Relaxed structures: RbInPo

Films of RbInPo with (001) faces were cut to different thicknesses. Each has the bulk's composition, and bare surfaces. Indices refer to the conventional cell of the ordered crystal (Cmcm). The in-plane lattice was held at the bulk's, and all atoms relaxed.

The (001) surface of RbInPo (Cmcm), 5.5 Å film, relaxed in r2SCAN (VASP):
6
Lattice="10.0627 -0.0053 0 -1.0738 4.5284 0 0 0 15.7549" pbc="T T F"
Rb 3.297 0.782 6.337
In 8.299 4.359 6.524
Po 6.908 1.638 6.597
In 0.69 0.164 9.231
Po 2.081 2.885 9.158
Rb 5.692 3.741 9.418

The (001) surface of RbInPo (Cmcm), 5.5 Å film, relaxed in PBEsol (VASP):
6
Lattice="9.9457 0 0 -1.059 4.4658 0 0 0 15.7549" pbc="T T F"
Rb 3.252 0.771 6.368
In 8.211 4.306 6.546
Po 6.815 1.616 6.599
In 0.676 0.16 9.209
Po 2.072 2.85 9.156
Rb 5.634 3.695 9.387

The (001) surface of RbInPo (Cmcm), 11.0 Å film, relaxed in r2SCAN (VASP):
12
Lattice="10.0627 -0.0053 0 -1.0738 4.5284 0 0 0 21.2648" pbc="T T F"
Rb 3.201 0.759 6.291
Po 6.88 1.631 6.362
In 8.249 4.348 6.411
Po 1.93 2.849 9.114
In 0.489 0.116 9.194
Rb 5.657 3.733 9.267
Rb 3.331 0.79 11.998
In 8.5 4.407 12.071
Po 7.058 1.674 12.151
In 0.74 0.175 14.854
Po 2.109 2.892 14.903
Rb 5.788 3.764 14.974

The (001) surface of RbInPo (Cmcm), 11.0 Å film, relaxed in PBEsol (VASP):
12
Lattice="9.9457 0 0 -1.059 4.4658 0 0 0 21.2648" pbc="T T F"
Rb 3.16 0.749 6.364
Po 6.8 1.612 6.401
In 8.168 4.296 6.472
Po 1.916 2.813 9.147
In 0.475 0.113 9.217
Rb 5.594 3.685 9.276
Rb 3.293 0.781 11.989
In 8.412 4.353 12.048
Po 6.971 1.653 12.118
In 0.718 0.17 14.793
Po 2.087 2.853 14.864
Rb 5.726 3.716 14.901

The (001) surface of RbInPo (Cmcm), 13.8 Å film, relaxed in r2SCAN (VASP):
15
Lattice="10.0627 -0.0053 0 -1.0738 4.5284 0 0 0 24.0197" pbc="T T F"
Rb 3.283 0.778 6.271
Po 6.985 1.656 6.292
In 8.349 4.371 6.378
Po 2.009 2.868 9.102
In 0.561 0.133 9.165
Rb 5.716 3.747 9.178
Rb 3.317 0.787 12.01
Po 7.101 1.684 12.01
In 8.511 4.41 12.01
Rb 5.716 3.747 14.842
In 0.561 0.133 14.855
Po 2.009 2.868 14.918
In 8.349 4.371 17.641
Rb 3.283 0.778 17.749
Po 6.985 1.656 17.728

The (001) surface of RbInPo (Cmcm), 13.8 Å film, relaxed in PBEsol (VASP):
15
Lattice="9.9457 0 0 -1.059 4.4658 0 0 0 24.0197" pbc="T T F"
Po 6.9 1.636 6.34
Rb 3.242 0.769 6.353
In 8.264 4.318 6.462
Po 1.993 2.831 9.138
In 0.546 0.129 9.207
Rb 5.651 3.699 9.205
Rb 3.281 0.778 12.01
Po 7.011 1.663 12.01
In 8.421 4.355 12.01
In 0.546 0.129 14.813
Rb 5.651 3.699 14.815
Po 1.993 2.831 14.882
In 8.264 4.318 17.558
Rb 3.242 0.769 17.667
Po 6.9 1.636 17.679
